Relaxed surfaces of NiOF2Li2 (I4/mmm)

Miller indices refer to the conventional cell with roughly a = 2.9 Å, c = 12.3 Å. A slab's termination, or an adsorbate's site, needn't be the most stable one. Unless it was free, the lattice is the bulk crystal's, which may come from another functional.

A (001) slab (8 F, 8 Li, 4 Ni and 4 O atoms), relaxed in r2SCAN+rVV10:
24
Lattice="2.866 0 0 0 5.7245 0 0 0 24.4263" pbc="T T F"
F 0 0 7.018
F 0 2.862 7.018
Li 1.433 1.431 7.163
Li 1.433 4.294 7.163
Ni 0 0 9.136
O 1.433 1.431 9.148
Ni 0 2.862 9.136
O 1.433 4.294 9.148
Li 1.433 1.431 11.173
Li 1.433 4.294 11.173
F 0 0 11.253
F 0 2.863 11.253
F 1.433 1.431 13.173
F 1.433 4.294 13.173
Li 0 0 13.254
Li 0 2.862 13.254
O 0 0 15.278
Ni 1.433 1.432 15.29
O 0 2.863 15.278
Ni 1.433 4.294 15.29
Li 0 0 17.264
Li 0 2.863 17.264
F 1.433 1.432 17.408
F 1.433 4.294 17.408

A (001) slab (12 F, 12 Li, 6 Ni and 6 O atoms), relaxed in r2SCAN+rVV10 with the first 16 atoms held:
36
Lattice="2.866 0 0 0 5.7245 0 0 0 30.5675" pbc="T T F"
F 0 0 11.255
F 0 2.863 11.255
F 1.433 1.431 13.171
F 1.433 4.294 13.171
Li 0 0 13.256
Li 0 2.863 13.256
O 0 0 15.284
Ni 1.433 1.431 15.284
O 0 2.863 15.284
Ni 1.433 4.294 15.284
Li 0 0 17.311
Li 0 2.863 17.311
F 1.433 1.432 17.396
F 1.433 4.294 17.396
F 0 0 19.312
F 0 2.863 19.312
F 0 0 7.018
F 0 2.862 7.018
Li 1.433 1.431 7.163
Li 1.433 4.294 7.163
Ni 0 0 9.136
O 1.433 1.431 9.148
Ni 0 2.862 9.136
O 1.433 4.294 9.148
Li 1.433 1.431 11.173
Li 1.433 4.294 11.173
Li 1.433 1.431 19.395
Li 1.433 4.294 19.395
Ni 0 0.001 21.432
O 1.433 1.432 21.419
Ni 0 2.863 21.432
O 1.433 4.294 21.419
Li 1.433 1.432 23.405
Li 1.433 4.294 23.405
F 0 0.001 23.549
F 0 2.863 23.549
